Relaxed structures: P63/mmc Ru(10-10) on F-43m GaP(100)

8 cells of Ru(10-10) on 6 of GaP(100), with [1-210] along [001]; the film is strained by +0.7% and −4.5% in the plane and +1.4% along its normal. The learned potential PET-MAD placed the film on the substrate, for up to three pairs of terminations. DFT then relaxed up to 6 Å on each side of the interface, with the rest of the substrate held and the rest of the film rigid, and the same atoms of each slab alone.

The strained slab of P63/mmc Ru(10-10) alone (Ru80), relaxed in r2SCAN+rVV10:
80
Lattice="3.8427 3.8427 0 -11.5282 11.5282 0 0 0 23.04" pbc="T T F"
Ru 0.809 1.16 6.437
Ru 2.73 3.082 6.437
Ru -2.074 4.042 6.437
Ru -0.152 5.964 6.437
Ru -4.955 6.924 6.437
Ru -3.034 8.846 6.437
Ru -7.838 9.806 6.437
Ru -5.916 11.728 6.437
Ru -1.593 1.641 7.197
Ru 0.328 3.562 7.197
Ru -4.475 4.522 7.197
Ru -2.554 6.444 7.197
Ru -7.357 7.404 7.197
Ru -5.436 9.326 7.197
Ru -10.239 10.287 7.197
Ru -8.318 12.208 7.197
Ru -0.152 0.199 8.751
Ru 1.769 2.121 8.751
Ru -3.034 3.081 8.751
Ru -1.113 5.003 8.751
Ru -5.916 5.963 8.751
Ru -3.995 7.885 8.751
Ru -8.798 8.845 8.751
Ru -6.877 10.767 8.751
Ru -0.632 2.601 9.537
Ru 1.289 4.522 9.537
Ru -3.515 5.483 9.537
Ru -1.593 7.404 9.537
Ru -6.397 8.365 9.537
Ru -4.475 10.287 9.537
Ru -9.279 11.247 9.537
Ru -7.357 13.169 9.537
Ru 0.809 1.16 11.123
Ru 2.73 3.082 11.123
Ru -2.073 4.042 11.123
Ru -0.152 5.964 11.123
Ru -4.955 6.924 11.123
Ru -3.034 8.846 11.123
Ru -7.837 9.806 11.123
Ru -5.916 11.728 11.123
Ru -1.593 1.641 11.913
Ru 0.328 3.562 11.913
Ru -4.475 4.523 11.913
Ru -2.554 6.444 11.913
Ru -7.357 7.405 11.913
Ru -5.436 9.326 11.913
Ru -10.239 10.287 11.913
Ru -8.318 12.208 11.913
Ru -0.152 0.199 13.494
Ru 1.77 2.12 13.494
Ru -3.034 3.081 13.494
Ru -1.113 5.003 13.494
Ru -5.916 5.963 13.494
Ru -3.995 7.885 13.494
Ru -8.798 8.845 13.494
Ru -6.877 10.767 13.494
Ru -0.632 2.6 14.28
Ru 1.29 4.521 14.28
Ru -3.514 5.482 14.28
Ru -1.592 7.403 14.28
Ru -6.396 8.364 14.28
Ru -4.474 10.285 14.28
Ru -9.278 11.246 14.28
Ru -7.357 13.167 14.28
Ru 0.811 1.159 15.823
Ru 2.732 3.081 15.823
Ru -2.071 4.041 15.823
Ru -0.15 5.963 15.823
Ru -4.953 6.923 15.823
Ru -3.032 8.845 15.823
Ru -7.835 9.806 15.823
Ru -5.914 11.727 15.823
Ru -1.591 1.642 16.537
Ru 0.331 3.563 16.537
Ru -4.473 4.524 16.537
Ru -2.551 6.446 16.537
Ru -7.355 7.406 16.537
Ru -5.434 9.328 16.537
Ru -10.237 10.288 16.537
Ru -8.316 12.21 16.537

The interface (Ga42P42Ru80), relaxed in r2SCAN+rVV10:
164
Lattice="3.8427 3.8427 0 -11.5282 11.5282 0 0 0 43.2" pbc="T T F"
Ga 1.922 1.923 7.287
Ga -1.921 5.766 7.287
Ga -5.764 9.608 7.287
P -1.916 3.591 7.418
P 1.925 4.096 7.417
P -5.759 7.434 7.418
P -1.918 7.939 7.417
P -9.601 11.277 7.418
P -5.761 11.782 7.417
Ga -3.838 3.842 8.864
Ga 0.003 3.841 8.865
Ga -7.681 7.685 8.864
Ga -3.84 7.684 8.865
Ga -11.523 11.527 8.864
Ga -7.683 11.527 8.865
P 0.007 1.92 10.249
P -3.836 5.762 10.249
P -0.002 5.763 10.248
P -7.679 9.605 10.249
P -3.845 9.605 10.248
P -7.687 13.448 10.248
Ga -1.92 1.922 11.597
Ga -5.763 5.765 11.597
Ga -1.917 5.763 11.604
Ga -9.605 9.607 11.597
Ga -5.759 9.606 11.604
Ga -9.602 13.449 11.604
P -1.921 3.843 12.957
P 1.921 3.843 12.957
P -5.764 7.685 12.957
P -1.921 7.685 12.957
P -9.607 11.528 12.957
P -5.764 11.528 12.957
Ga 0 0 14.316
Ga -3.843 3.843 14.316
Ga 0 3.843 14.316
Ga -7.685 7.685 14.316
Ga -3.843 7.685 14.316
Ga -7.685 11.528 14.316
P 0 1.921 15.675
P -3.843 5.764 15.675
P 0 5.764 15.675
P -7.685 9.607 15.675
P -3.843 9.607 15.675
P -7.685 13.45 15.675
Ga -1.921 1.921 17.033
Ga 1.921 1.921 17.033
Ga -5.764 5.764 17.033
Ga -1.921 5.764 17.033
Ga -9.607 9.607 17.033
Ga -5.764 9.607 17.033
P -1.921 3.843 18.392
P 1.921 3.843 18.392
P -5.764 7.685 18.392
P -1.921 7.685 18.392
P -9.607 11.528 18.392
P -5.764 11.528 18.392
Ga 0.013 3.773 19.73
Ga -3.844 7.729 19.704
Ga 0 7.677 19.721
Ga -7.689 11.486 19.777
Ga -3.863 11.514 19.762
Ga -7.687 15.34 19.792
P 0.029 5.709 21.011
P -3.869 5.809 20.991
P -3.837 9.587 21.135
P 0.01 1.898 21.183
P -7.825 9.56 21.154
P -7.678 13.397 21.185
Ga -1.928 5.773 22.276
Ga -5.83 9.535 22.362
Ga -5.707 5.72 22.458
Ga 1.873 5.804 22.48
Ga -9.59 13.42 22.564
Ga -5.856 13.469 22.725
P -1.442 7.619 23.707
P -2.32 3.944 23.756
P 2.069 3.871 23.859
P -5.687 7.632 23.852
Ga -6.284 11.045 24.138
Ga -0.183 4.367 24.479
Ga -3.501 7.109 24.501
P -9.536 11.97 24.488
P -7.975 8.196 24.663
Ru -9.663 9.716 25.203
Ru 0.007 7.591 25.569
Ru 2.902 4.761 25.804
Ru 1.062 2.783 25.875
Ru -1.907 5.659 25.895
Ru -4.837 8.634 25.913
Ru -2.861 10.526 25.854
Ru -7.764 11.602 25.904
Ru -2.362 8.132 26.647
Ru -7.298 9.155 26.647
Ru -5.3 11.091 26.616
Ru -1.449 3.243 26.681
Ru 0.533 5.273 26.697
Ru -4.325 6.099 26.653
Ru -10.151 11.912 26.731
Ru -8.067 13.937 26.69
Ru -5.771 7.656 28.146
Ru 1.94 3.806 28.203
Ru -2.884 4.739 28.217
Ru -0.948 6.694 28.21
Ru -3.847 9.588 28.19
Ru 0.011 1.875 28.251
Ru -8.645 10.544 28.265
Ru -6.698 12.451 28.256
Ru -3.367 7.166 28.942
Ru -0.472 4.284 28.96
Ru 1.452 6.207 29.005
Ru -8.145 8.144 28.968
Ru -1.449 9.088 28.983
Ru -6.223 10.048 28.997
Ru -9.118 12.939 28.988
Ru -7.212 14.834 29.021
Ru -1.922 5.726 30.54
Ru 0.969 2.85 30.569
Ru 2.884 4.764 30.589
Ru 0.001 7.649 30.579
Ru -4.796 8.6 30.572
Ru -2.876 10.535 30.571
Ru -7.678 11.488 30.559
Ru -5.753 13.404 30.589
Ru -1.435 3.324 31.369
Ru 0.486 5.245 31.369
Ru -4.317 6.206 31.369
Ru -2.396 8.127 31.369
Ru -7.199 9.088 31.369
Ru -5.278 11.009 31.369
Ru -10.082 11.97 31.369
Ru -8.16 13.891 31.369
Ru 0.006 1.883 32.95
Ru 1.927 3.804 32.95
Ru -2.876 4.764 32.95
Ru -0.955 6.686 32.95
Ru -5.758 7.647 32.95
Ru -3.837 9.568 32.95
Ru -8.64 10.529 32.95
Ru -6.719 12.45 32.95
Ru -0.474 4.283 33.736
Ru 1.447 6.205 33.736
Ru -3.356 7.165 33.736
Ru -1.435 9.087 33.736
Ru -6.238 10.047 33.736
Ru -4.317 11.969 33.736
Ru -9.12 12.929 33.736
Ru -7.199 14.851 33.736
Ru 0.969 2.843 35.279
Ru 2.89 4.764 35.279
Ru -1.913 5.725 35.279
Ru 0.008 7.646 35.279
Ru -4.795 8.607 35.279
Ru -2.874 10.528 35.279
Ru -7.677 11.489 35.279
Ru -5.756 13.41 35.279
Ru -1.433 3.325 35.993
Ru 0.488 5.247 35.993
Ru -4.315 6.207 35.993
Ru -2.394 8.129 35.993
Ru -7.197 9.089 35.993
Ru -5.276 11.011 35.993
Ru -10.079 11.972 35.993
Ru -8.158 13.893 35.993
